Relaxed structures: amorphous SiO2/HfO2 with an oxide layer of 50% Tc and 50% Y

Each slab has the added oxide between SiO2 below and HfO2 above. Learned potentials melted, quenched and relaxed it. DFT then relaxed only its middle, for up to 12 steps.

A slab (Hf24O116Si24Tc4Y4), relaxed in r2SCAN:
172
Lattice="10.5 0 0 0 10.5 0 0 0 31" pbc="T T F"
O 3.003 5.303 5.33
O 2.218 7.992 5.364
O 0.328 6.162 5.564
O 0.389 10.054 5.601
O 3.007 0.001 5.893
O 3.948 2.685 5.884
Si 1.937 6.441 5.869
O 8.006 0.011 6.022
O 5.602 4.932 6.111
O 9.13 8.247 6.09
Si 1.809 9.397 6.126
Si 4.059 4.326 6.176
O 8.254 5.712 6.328
Si 9.542 6.713 6.441
Si 9.46 9.825 6.385
Si 3.913 1.186 6.603
O 5.473 0.71 6.759
Si 6.841 5.403 7.108
Si 6.946 0.243 7.265
O 2.064 6.485 7.494
O 3.537 4.511 7.657
O 1.465 8.93 7.689
O 6.519 6.773 7.931
O 9.767 10.467 7.875
O 3.166 1.264 8.048
O 10.076 6.903 7.968
O 6.835 9.361 8.135
O 7.665 1.368 8.216
O 7.048 4.171 8.163
Si 1.074 7.456 8.329
Si 9.141 1.09 8.891
Si 6.793 7.977 8.99
O 10.055 2.446 9.126
Si 3.394 4.228 9.209
O 2 3.429 9.473
O 4.732 3.351 9.47
Si 6.274 3.849 9.547
Si 3.156 0.664 9.558
O 4.244 9.996 9.73
O 1.095 7.246 9.916
O 8.102 7.672 9.899
O 3.383 5.593 10.048
O 1.68 0.142 10.091
Si 0.532 3.287 10.094
O 5.615 7.947 10.069
O 7.024 2.712 10.376
O 6.281 5.219 10.393
O 9.112 0.613 10.461
O 0.05 4.755 10.569
O 3.313 1.617 10.931
Si 4.647 8.925 10.892
Si 0.506 6.267 11.092
O 3.421 7.976 11.349
O 0.646 2.138 11.419
Si 1.944 0.942 11.538
Si 3.317 6.366 11.48
Si 8.226 7.582 11.532
Si 9.591 1.362 11.842
O 9.748 7.012 11.782
Si 7.189 2.632 11.985
Si 6.126 5.405 11.998
O 1.811 6.058 12.063
O 7.909 9.06 12.095
O 8.806 2.737 12.17
O 5.355 9.551 12.185
O 4.586 5.814 12.333
O 7.218 6.555 12.316
O 6.803 1.139 12.402
O 6.463 3.931 12.652
Si 6.79 10.046 12.804
O 1.905 0.197 12.894
O 9.728 0.428 13.08
O 0.7 7.689 14.418
O 7.03 9.997 14.358
Y 0.501 9.936 14.452
O 3.187 3.831 14.619
O 0.162 4.975 15.033
O 5.261 5.662 15.01
O 5.628 2.962 15.524
Tc 4.498 4.28 15.586
Tc 0.91 6.386 15.562
O 3.526 8.999 15.59
O 1.448 0.993 15.773
O 2.555 6.108 15.791
O 9.542 9.507 16.146
O 6.226 8.289 16.295
Hf 7.521 9.984 16.288
O 5.613 0.088 16.879
O 7.899 1.443 16.922
Tc 4.612 8.795 16.882
O 0.228 6.852 17.095
O 3.384 1.788 17.319
O 4.174 4.351 17.325
Tc 1.747 1.299 17.466
O 0.582 2.629 17.64
O 4.211 7.303 17.606
Y 5.749 2.145 17.661
O 7.513 3.911 17.911
Hf 9.018 2.655 17.992
O 1.082 10.287 18.014
Y 9.912 8.669 18.279
O 7.856 9.418 18.287
O 3.816 9.696 18.278
O 5.624 3.517 19.526
O 2.299 1.435 19.553
O 8.842 1.475 19.561
Y 3.819 4.987 19.604
O 9.332 6.659 19.618
O 1.863 3.962 19.694
O 9.351 3.974 19.662
O 5.829 6.175 19.695
O 2.027 6.513 19.728
O 5.744 0.863 19.767
Hf 7.281 4.767 19.77
Hf 3.467 10.343 20.125
Hf 7.601 10.341 20.085
Hf 0.42 5.251 20.202
O 9.453 9.332 20.369
O 1.82 9.344 20.577
O 4.243 8.654 20.98
O 7.123 8.723 21.17
Hf 5.577 2.352 21.263
Hf 2.046 2.579 21.25
Hf 5.678 7.316 21.329
Hf 2.352 7.645 21.314
Hf 8.992 7.673 21.328
Hf 9.265 2.505 21.388
O 3.884 3.51 21.352
O 7.359 3.537 21.352
O 0.358 3.878 21.71
O 7.501 6.232 21.739
O 3.882 1.013 21.774
O 7.525 1.044 21.806
O 0.373 1.311 21.779
O 3.923 6.254 21.762
O 0.395 6.659 21.763
O 5.663 2.27 23.448
O 9.164 2.271 23.448
O 2.167 7.517 23.435
O 5.67 7.52 23.434
O 9.173 7.517 23.432
O 2.166 2.269 23.451
O 2.17 4.987 23.634
O 5.668 4.99 23.627
O 9.168 4.989 23.632
O 2.168 10.242 23.639
O 5.667 10.243 23.642
O 9.169 10.243 23.636
Hf 0.418 0.858 23.93
Hf 3.917 0.859 23.935
Hf 7.419 0.859 23.931
Hf 0.42 6.104 23.915
Hf 3.918 6.106 23.913
Hf 7.419 6.108 23.913
Hf 2.168 3.522 25.033
Hf 5.667 3.525 25.028
Hf 9.166 3.523 25.03
Hf 2.168 8.765 25.022
Hf 5.669 8.768 25.024
Hf 9.17 8.766 25.02
O 0.414 2.224 25.405
O 3.919 2.227 25.408
O 7.416 2.229 25.404
O 0.418 4.667 25.448
O 3.919 4.671 25.448
O 7.415 4.673 25.447
O 0.418 7.468 25.39
O 3.921 7.474 25.386
O 7.421 7.475 25.386
O 0.418 9.911 25.452
O 3.915 9.914 25.457
O 7.421 9.915 25.453

A slab (Hf24O116Si24Tc4Y4), relaxed in r2SCAN:
172
Lattice="10.5 0 0 0 10.5 0 0 0 31" pbc="T T F"
O 5.545 3.432 5.447
O 0.218 3.483 5.442
O 7.656 1.917 5.516
O 2.867 2.865 5.481
O 0.972 0.906 5.579
O 0.403 8.743 5.636
O 8.999 10.304 5.636
O 10.279 6.094 5.753
O 8.203 4.44 5.852
Si 1.363 2.436 5.969
Si 7.058 3.302 6.064
Si 9.795 4.607 6.203
O 2.228 7.192 6.165
Si 0.024 10.211 6.157
Si 4.264 2.882 6.327
Si 7.805 0.562 6.381
Si 0.621 7.326 6.376
O 6.435 10.212 6.377
O 4.045 9.175 6.626
O 4.459 1.349 6.855
Si 3.308 7.849 7.174
Si 5.028 10.358 7.159
O 4.31 6.599 7.464
O 1.403 2.57 7.591
O 6.815 3.069 7.635
O 4.238 3.925 7.584
O 10.083 4.404 7.814
O 0.079 10.281 7.795
O 8.265 0.832 7.926
O 2.075 5.135 7.996
O 0.199 7.421 7.961
Si 3.682 5.298 8.218
Si 1.043 3.939 8.391
O 2.537 8.238 8.563
O 5.268 10.115 8.738
Si 9.358 0.05 8.847
Si 6.687 3.413 9.197
Si 1.177 7.735 9.206
O 6.656 5.001 9.402
O 8.655 9.171 9.396
O 6.475 7.44 9.475
O 4.178 5.621 9.725
O 5.354 2.781 9.89
O 9.995 0.965 10.032
O 0.874 3.92 9.97
O 7.953 2.904 10.072
Si 5.733 6.113 10.12
O 1.521 6.508 10.19
O 0.652 8.889 10.239
Si 7.572 8.329 10.3
Si 5.129 9.778 10.374
O 4.113 8.633 10.877
Si 1.025 5.195 10.968
O 6.644 9.484 10.964
O 4.68 0.63 11.153
O 8.364 7.311 11.316
Si 5.126 2.151 11.377
Si 10.435 1.38 11.537
O 1.374 2.114 11.697
Si 7.922 3.055 11.7
O 10.194 5.513 11.722
O 5.573 6.256 11.702
Si 0.831 9.057 11.812
O 2.232 4.76 11.96
O 7.902 4.614 12.132
O 9.245 2.239 12.215
O 6.528 2.355 12.192
O 3.911 2.833 12.207
Si 8.75 6.012 12.283
Y 3.744 7.14 12.34
O 0.183 10.413 12.304
Si 2.357 3.171 12.491
O 1.583 7.992 12.624
O 8.92 6.473 13.791
O 1.878 3.224 13.993
O 3.759 8.582 14.228
O 4.149 5.75 14.624
O 6.446 4.212 14.71
O 1.2 9.521 14.926
O 8.621 1.741 15.391
O 3.979 3.124 15.529
Tc 4.996 4.524 15.504
Tc 2.635 8.907 15.507
Y 9.083 6.029 15.847
O 6.861 7.055 15.788
Hf 1.815 3.468 15.955
O 0.493 4.959 16.172
O 2.281 7.438 16.36
O 1.072 1.853 16.525
O 3.227 10.091 16.585
O 6.321 2.161 16.812
Tc 7.987 2.411 16.787
O 8.295 4.13 16.817
O 6.972 9.586 16.901
O 5.3 4.91 17.177
Tc 6.504 8.002 17.196
O 10.118 7.255 17.328
O 2.654 4.498 17.582
O 4.831 7.906 17.629
Hf 1.266 6.125 17.785
Y 1.754 0.753 18.161
O 8.691 1.662 18.205
O 7.468 7.281 18.429
O 3.341 2.103 18.718
Hf 4.106 4.177 19.059
O 2.628 6.744 19.182
O 0.57 2.168 19.5
O 0.266 5.949 19.518
O 3.075 9.727 19.517
O 0.45 9.839 19.484
O 5.51 2.719 19.646
Y 9.517 7.878 19.555
O 5.139 5.996 19.717
O 5.58 9.633 19.651
O 8.361 9.736 19.711
Hf 4.194 7.921 19.902
Hf 4.406 0.86 19.991
Hf 9.525 0.851 20.008
O 2.777 4.288 20.546
O 7.802 4.489 20.68
Hf 1.537 6.142 21.074
O 7.902 7.647 21.073
Hf 6.941 9.534 21.135
O 2.795 1.034 21.233
O 8.025 1.26 21.201
Hf 1.531 2.736 21.154
Hf 6.795 2.881 21.21
Hf 6.633 6.026 21.155
Hf 1.685 9.626 21.169
O 2.834 7.899 21.394
O 0.323 7.901 21.483
O 5.545 0.869 21.645
O 5.466 7.932 21.585
O 0.248 0.818 21.676
O 0.479 4.398 21.7
O 5.472 4.379 21.765
O 1.444 2.645 23.291
O 6.693 2.644 23.289
O 1.446 6.145 23.292
O 6.696 6.146 23.291
O 1.446 9.644 23.29
O 6.696 9.644 23.291
O 4.167 2.642 23.485
O 9.417 2.642 23.484
O 4.167 6.141 23.486
O 9.418 6.141 23.486
O 4.168 9.64 23.486
O 9.417 9.641 23.486
Hf 0.031 0.892 23.773
Hf 5.28 0.891 23.773
Hf 0.032 4.391 23.774
Hf 5.281 4.391 23.774
Hf 0.031 7.892 23.774
Hf 5.282 7.891 23.775
Hf 2.695 2.64 24.874
Hf 7.944 2.64 24.874
Hf 2.695 6.14 24.877
Hf 7.946 6.14 24.876
Hf 2.696 9.638 24.876
Hf 7.945 9.639 24.875
O 1.399 0.894 25.248
O 6.649 0.895 25.247
O 1.399 4.394 25.248
O 6.65 4.394 25.246
O 6.649 7.894 25.25
O 3.841 0.89 25.297
O 9.091 0.889 25.297
O 3.841 4.39 25.3
O 9.091 4.39 25.299
O 1.399 7.895 25.25
O 3.84 7.888 25.299
O 9.09 7.889 25.298

A slab (Hf24O116Si24Tc4Y4), relaxed in r2SCAN:
172
Lattice="10.5 0 0 0 10.5 0 0 0 31" pbc="T T F"
O 1.528 5.65 5.34
O 10.086 7.745 5.439
O 2.357 2.89 5.541
O 7.409 8.107 5.527
O 4.692 8.739 5.48
O 2.846 0.21 5.588
O 0.362 1.265 5.615
O 3.949 4.829 5.965
Si 0.961 7.053 6.021
O 2.122 8.178 5.959
O 8.904 10.155 6.009
Si 1.901 1.433 6.103
Si 2.369 4.428 6.094
O 8.444 2.309 6.24
Si 8.849 8.543 6.16
Si 3.306 9.261 6.187
O 6.804 4.389 6.253
Si 5.981 8.136 6.291
Si 9.491 1.085 6.46
Si 5.364 5.053 6.734
O 5.612 6.641 6.774
Si 8.04 3.655 7.064
O 9.398 4.539 7.316
O 0.579 6.617 7.538
O 1.598 4.3 7.55
O 6.166 9.104 7.599
O 1.927 1.31 7.736
O 8.875 8.168 7.734
O 3.611 9.394 7.786
O 9.86 1.13 8.048
Si 0.256 5.11 8.054
O 5.057 4.369 8.165
O 7.438 3.297 8.541
Si 4.966 9.235 8.677
Si 0.757 1.27 8.852
Si 6.076 3.782 9.268
Si 8.916 8.185 9.325
O 4.969 7.847 9.528
O 0.05 5.151 9.651
O 0.859 2.577 9.791
O 5.125 10.41 9.777
O 0.818 0.066 9.934
O 10.429 8.018 9.895
O 8.289 9.563 9.907
O 8.015 7.004 10
O 5.359 2.61 10.102
O 6.321 4.971 10.323
O 2.569 7.962 10.343
Si 4.071 7.736 10.872
Si 1.106 7.931 10.999
O 3.009 3.119 11.212
Si 1.454 2.751 11.297
Si 0.057 5.295 11.273
Si 5.242 10.357 11.414
Si 0.488 0.092 11.545
Si 4.53 2.69 11.498
O 4.264 6.275 11.534
Si 8.203 9.745 11.524
Si 8.032 6.785 11.629
Si 5.582 5.343 11.716
O 1.003 6.512 11.749
O 9.419 0.226 11.932
O 9.104 5.611 11.894
O 4.514 8.966 11.864
O 6.782 10.38 11.897
O 0.611 3.949 11.954
O 4.572 1.18 12.081
O 1.252 1.38 12.141
O 1.006 9.155 12.063
O 8.393 8.269 12.218
O 5.169 3.914 12.391
O 6.69 6.298 12.41
O 10.027 2.596 14.409
O 2.239 2.963 14.384
O 6.319 9.505 14.829
Tc 0.848 3.054 15.323
O 6.33 2.494 15.576
O 1.007 8.96 15.662
O 0.655 4.712 15.917
O 4.634 4.592 16.286
O 4.762 7.717 16.313
Tc 6.184 8.687 16.278
O 7.556 7.63 16.524
O 0.984 2.004 16.706
Tc 5.206 3.021 16.698
O 3.906 1.87 16.79
Tc 0.958 8.706 17.301
O 2.051 7.124 17.466
O 10.12 7.255 17.593
O 6.11 9.78 17.6
O 10.163 9.729 17.835
Hf 0.789 5.53 17.85
Y 4.111 6.232 18.047
O 2.318 9.655 17.997
O 2.53 4.59 18.246
O 5.929 3.14 18.258
O 9.418 4.858 18.268
O 6.299 5.791 18.323
Hf 8.155 6.514 18.299
Y 2.351 1.529 18.469
O 7.918 8.056 19.567
O 3.69 2.634 19.746
O 4.146 7.923 19.717
O 4.136 0.173 19.914
O 0.848 2.975 19.883
O 0.958 8.22 19.933
O 7.818 0.341 20.01
O 1.121 0.376 19.971
O 7.93 3.115 20.035
O 0.828 5.557 19.989
Y 6.061 9.532 20.024
Hf 6.289 4.345 20.14
O 4.341 5.275 20.106
Y 9.622 9.563 20.124
O 7.999 5.594 20.185
Hf 2.535 4.17 20.398
Hf 9.631 4.167 20.394
Hf 2.613 9.332 20.362
O 5.891 2.785 21.395
Hf 4.245 1.548 21.494
Hf 7.763 1.621 21.5
Hf 4.366 6.812 21.539
Hf 0.816 1.604 21.609
Hf 0.826 6.922 21.57
Hf 7.834 6.994 21.638
O 6.079 7.995 21.616
O 9.566 7.996 21.731
O 9.616 2.745 21.814
O 2.53 2.767 21.926
O 6.147 5.47 21.945
O 2.659 7.982 21.862
O 2.594 0.163 22.021
O 6.024 0.31 21.967
O 9.65 0.267 21.991
O 2.569 5.495 21.988
O 9.697 5.455 22.02
O 0.843 1.379 23.668
O 4.344 1.378 23.67
O 7.847 1.381 23.669
O 0.847 6.628 23.668
O 4.345 6.628 23.665
O 7.845 6.63 23.667
O 0.849 4.102 23.864
O 4.347 4.101 23.865
O 7.847 4.103 23.863
O 0.851 9.353 23.866
O 4.348 9.351 23.865
O 7.847 9.353 23.864
Hf 2.598 5.216 24.152
Hf 6.097 5.217 24.151
Hf 9.598 5.217 24.15
Hf 2.6 10.467 24.155
Hf 6.098 10.467 24.154
Hf 9.599 10.466 24.152
Hf 0.848 2.63 25.253
Hf 4.348 2.631 25.254
Hf 7.848 2.631 25.253
Hf 0.849 7.88 25.252
Hf 4.347 7.879 25.252
Hf 7.846 7.881 25.252
O 2.595 1.338 25.625
O 6.097 1.338 25.625
O 9.598 1.334 25.625
O 2.599 6.588 25.622
O 6.096 6.587 25.622
O 9.596 6.585 25.622
O 2.598 3.779 25.682
O 6.098 3.779 25.679
O 9.598 3.776 25.675
O 2.598 9.028 25.684
O 6.097 9.028 25.68
O 9.598 9.025 25.675

A slab (Hf24O116Si24Tc4Y4), relaxed in r2SCAN:
172
Lattice="10.5 0 0 0 10.5 0 0 0 31" pbc="T T F"
O 2.196 9.582 5.341
O 3.457 1.497 5.48
O 4.907 9.695 5.499
O 2.229 6.995 5.626
O 3.56 4.339 5.723
O 10.252 8.343 5.856
Si 3.481 10.419 5.911
Si 1.383 8.343 6.06
O 7.583 8.795 6.111
Si 3.714 2.834 6.41
Si 2.72 5.62 6.39
O 10.402 2.577 6.621
Si 6.082 9.27 6.576
O 9.355 0.16 6.696
O 1.267 4.969 6.71
Si 9.071 9.065 6.767
O 5.261 2.635 6.93
O 6.335 0.138 7.391
Si 0.986 3.529 7.384
O 5.471 8.047 7.439
Si 9.438 1.567 7.477
O 2.467 2.821 7.507
O 7.912 2.169 7.629
O 3.667 6.087 7.636
O 3.37 10.364 7.551
Si 6.341 1.71 7.746
O 1.453 8.596 7.666
Si 4.519 7.212 8.448
O 9.073 8.654 8.355
Si 2.511 9.425 8.569
O 0.241 3.894 8.758
O 10.253 1.353 8.871
O 9.43 6.233 9.096
O 3.45 8.221 9.159
O 5.732 1.754 9.26
O 5.39 6.43 9.56
Si 9.005 7.718 9.615
O 1.799 10.385 9.686
Si 10.235 4.969 9.812
Si 0.668 0.966 10.134
O 7.501 7.84 10.139
O 1.171 5.061 10.646
O 10.027 8.25 10.735
Si 5.901 1.189 10.782
O 9.134 4.267 10.808
Si 6.333 6.942 10.781
O 1.156 2.334 10.89
O 7.451 0.941 11.016
O 4.949 10.375 11.118
O 10.173 0.341 11.281
Si 1.636 3.758 11.563
O 7.057 5.747 11.577
O 5.43 2.373 11.808
O 5.449 7.809 11.774
Si 10.014 9.318 11.948
O 3.162 3.557 11.989
Si 8.393 5.032 12.12
Y 8.708 2.017 12.282
Si 4.958 9.249 12.32
O 9.555 6.089 12.612
O 0.88 9.195 12.739
O 8.662 9.254 12.807
Si 4.408 2.968 12.878
O 0.817 4.115 12.921
O 3.464 8.899 12.877
O 8.107 3.877 13.146
O 1.583 6.772 13.231
Si 0.425 5.645 13.404
O 6.081 9.762 13.379
O 5.095 4.395 13.469
Si 2.042 8.364 13.509
Si 7.628 9.961 13.909
O 8.084 1.006 13.984
O 4.146 2.079 14.176
O 1.272 1.868 14.541
O 3.786 6.554 14.766
O 0.049 5.325 14.951
Tc 4.84 5.284 15.017
O 1.925 8.743 15.043
O 9.381 7.573 15.092
O 7.766 9.352 15.381
O 4.78 8.764 15.526
O 6.322 5.896 15.557
Tc 0.84 1.933 16.147
O 4.111 4.214 16.144
Y 4.569 1.868 16.302
Tc 9.91 6.537 16.281
O 10.025 3.034 16.376
O 0.244 0.378 16.601
O 6.451 2.852 16.643
O 1.057 6.648 16.826
O 8.793 5.342 16.954
O 2.241 2.356 17.102
Y 1.455 8.948 17.062
Tc 4.673 9.077 17.148
O 3.338 10.41 17.158
O 5.782 0.135 17.254
Hf 8.107 3.321 17.374
Y 7.939 9.913 17.379
O 9.627 8.034 17.61
O 3.349 7.903 17.691
O 6.137 8.154 17.73
O 8.709 1.539 18.165
O 4.203 3.545 19.346
O 8.252 3.81 19.304
O 1.171 9.028 19.35
O 0.929 1.227 19.45
O 0.884 3.757 19.485
O 4.571 6.42 19.502
O 7.97 6.531 19.501
O 8.016 9.122 19.482
O 1.024 6.564 19.565
O 4.558 9.049 19.561
Hf 2.566 2.573 19.744
Hf 9.796 2.401 19.816
Hf 6.241 7.574 19.823
Hf 9.724 7.594 19.768
Hf 2.852 7.543 19.873
O 6.288 0.831 20.784
O 2.975 0.884 20.814
Hf 4.594 4.822 20.929
Hf 1.044 10.246 20.906
Hf 7.914 4.967 21.013
Hf 0.966 5.101 21.046
O 9.575 0.876 21.08
Hf 4.638 10.301 21.078
Hf 7.896 10.268 21.102
O 9.699 6.119 21.239
O 2.812 6.049 21.253
O 6.239 6.131 21.271
O 9.858 8.858 21.392
O 2.651 3.544 21.473
O 9.715 3.581 21.496
O 6.271 3.677 21.5
O 6.29 8.823 21.504
O 2.712 8.863 21.463
O 1.002 4.747 23.141
O 4.501 4.745 23.142
O 8.004 4.747 23.141
O 1.002 9.995 23.123
O 4.498 9.994 23.123
O 8.001 9.994 23.125
O 1.004 2.224 23.332
O 4.506 2.221 23.331
O 8.005 2.223 23.333
O 1.002 7.468 23.324
O 4.503 7.469 23.326
O 8.003 7.468 23.325
Hf 2.755 3.337 23.627
Hf 6.254 3.337 23.628
Hf 9.754 3.339 23.627
Hf 2.753 8.586 23.608
Hf 6.253 8.585 23.607
Hf 9.754 8.584 23.608
Hf 1.004 0.749 24.711
Hf 4.504 0.747 24.71
Hf 8.005 0.749 24.712
Hf 1.003 6.005 24.721
Hf 4.503 6.006 24.721
Hf 8.002 6.005 24.722
O 2.754 1.899 25.147
O 6.256 1.898 25.15
O 9.754 1.897 25.149
O 2.751 4.713 25.096
O 6.253 4.713 25.096
O 9.752 4.713 25.097
O 2.752 7.155 25.141
O 6.253 7.155 25.143
O 9.752 7.154 25.143
O 2.754 9.96 25.076
O 6.252 9.96 25.074
O 9.756 9.958 25.076

A slab (Hf24O116Si24Tc4Y4), relaxed in r2SCAN:
172
Lattice="10.5 0 0 0 10.5 0 0 0 31" pbc="T T F"
O 2.8 1.732 5.14
O 3.78 4.45 5.233
O 2.109 9.531 5.373
O 5.702 6.305 5.488
O 2.849 6.98 5.565
Si 3.501 2.99 5.922
Si 4.111 5.93 5.884
O 8.087 7.658 5.959
Si 2.239 0.499 6.071
Si 1.842 8.138 6.214
O 0.204 7.961 6.271
O 4.866 2.257 6.413
O 8.111 5.045 6.361
Si 7.133 6.383 6.361
O 0.777 1.049 6.498
O 9.102 10.183 6.476
Si 9.228 8.556 6.728
O 8.94 2.442 6.786
Si 9.775 1.052 7.085
O 2.535 3.349 7.187
O 3.264 0.193 7.352
Si 8.142 3.76 7.386
O 4.159 5.885 7.508
O 6.579 3.515 7.664
O 2.259 8.384 7.783
Si 5.511 2.351 7.887
O 6.653 6.576 7.903
O 4.837 8.443 7.917
Si 3.508 9.333 8.246
O 8.918 8.432 8.319
Si 5.133 6.892 8.351
O 6.283 1.079 8.533
O 9.939 0.973 8.705
Si 2.794 3.078 8.756
O 8.663 4.085 8.897
O 4.367 2.756 8.956
O 1.823 1.819 9.311
O 2.608 4.346 9.784
Si 9.267 9.111 9.798
O 3.466 9.697 9.784
Si 0.514 0.996 9.905
O 5.096 6.787 9.937
Si 6.852 0.709 10.01
O 8.035 10.128 10.056
O 0.24 9.842 10.176
Si 7.864 3.683 10.264
O 6.566 4.616 10.405
O 7.414 2.144 10.484
O 5.687 0.11 10.938
O 9.099 7.884 10.867
Si 5.783 5.848 11.069
O 0.064 1.791 11.246
Si 4.197 10.015 11.202
Si 2.912 4.729 11.364
O 8.908 3.899 11.452
O 3.309 0.754 11.773
O 4.45 5.282 11.8
O 1.945 5.865 11.909
O 6.91 6.699 11.909
O 2.863 3.312 12.162
Si 8.406 7.269 12.175
O 4.143 8.755 12.156
Si 9.773 2.785 12.27
Si 3.357 1.954 12.824
O 9.432 6.261 12.917
O 0.258 3.838 13.054
Y 2.708 7.499 13.096
O 5.002 2.15 13.226
O 8.248 8.529 13.269
O 8.964 2.025 13.411
O 6.472 4.552 13.633
Si 10.178 5.14 13.799
O 1.532 8.994 13.989
O 2.593 1.574 14.166
Tc 5.6 3.368 14.43
O 0.802 5.622 14.911
O 3.872 6.885 14.854
Tc 7.808 9.011 14.963
Hf 1.643 0.066 15.052
O 7.582 0.192 15.086
O 4.19 3.971 15.095
O 9.158 4.654 15.065
O 6.363 8.264 15.332
Y 8.925 2.219 15.514
O 6.617 2.637 15.615
O 10.364 0.602 15.719
O 8.971 8.553 16.098
Si 10.407 4.996 16.198
O 5.892 5.624 16.323
Tc 4.423 6.446 16.452
O 0.045 3.458 16.755
O 2.227 10.122 16.842
O 3.249 5.494 17.188
O 10.356 5.99 17.413
O 4.564 7.899 17.407
Y 0.064 10.39 17.828
O 8.959 1.327 18.367
O 0.817 8.498 18.432
O 5.472 3.676 18.56
O 8.319 4.073 18.55
Y 2.956 8.959 18.586
O 1.075 1.601 18.846
Hf 10.11 3.072 18.803
O 6.577 6.123 18.827
Hf 0.66 6.64 19.195
Tc 6.725 4.51 19.303
O 2.578 7.013 19.591
O 0.334 4.638 19.917
O 7.223 2.457 20.329
O 6.908 9.881 20.342
O 2.795 10.353 20.308
Hf 8.264 0.815 20.382
O 3.346 4.651 20.586
O 10.147 10.184 20.56
Hf 1.181 1.107 20.833
O 9.961 2.365 20.78
O 10.196 7.207 20.76
O 6.489 4.691 21.019
Hf 3.217 6.415 21.497
O 4.641 8.033 21.513
Hf 0.078 4.09 21.913
O 1.722 2.674 21.97
Hf 10.332 8.712 22.016
Hf 6.468 9.016 22.014
O 1.926 7.978 22.104
Hf 3.26 9.502 22.111
Hf 3.581 3.62 22.205
O 5.171 2.558 22.333
Hf 7.1 2.957 22.289
O 8.398 8.533 22.329
O 8.127 1.081 22.399
O 8.669 4.383 22.389
O 1.595 5.335 22.542
O 5.044 10.363 22.606
O 1.421 10.482 22.561
O 4.589 5.427 22.657
O 3.237 4.101 24.205
O 6.737 4.1 24.207
O 10.236 4.102 24.209
O 3.237 9.35 24.206
O 6.737 9.35 24.207
O 10.236 9.351 24.205
O 3.237 1.377 24.402
O 6.738 1.378 24.403
O 10.237 1.378 24.403
O 3.237 6.628 24.404
O 6.739 6.627 24.403
O 10.238 6.629 24.399
Hf 1.486 0.265 24.688
Hf 4.987 0.265 24.69
Hf 8.486 0.266 24.69
Hf 1.486 5.515 24.691
Hf 4.987 5.515 24.691
Hf 8.488 5.515 24.691
Hf 3.237 2.851 25.789
Hf 6.737 2.852 25.791
Hf 10.237 2.851 25.791
Hf 3.238 8.101 25.79
Hf 6.739 8.1 25.79
Hf 10.238 8.1 25.789
O 1.486 1.704 26.213
O 4.987 1.705 26.215
O 8.488 1.706 26.215
O 1.49 4.145 26.163
O 4.983 4.146 26.164
O 8.484 4.147 26.165
O 1.486 6.955 26.215
O 4.988 6.955 26.215
O 8.49 6.954 26.215
O 1.485 9.396 26.161
O 4.987 9.395 26.163
O 8.486 9.395 26.163
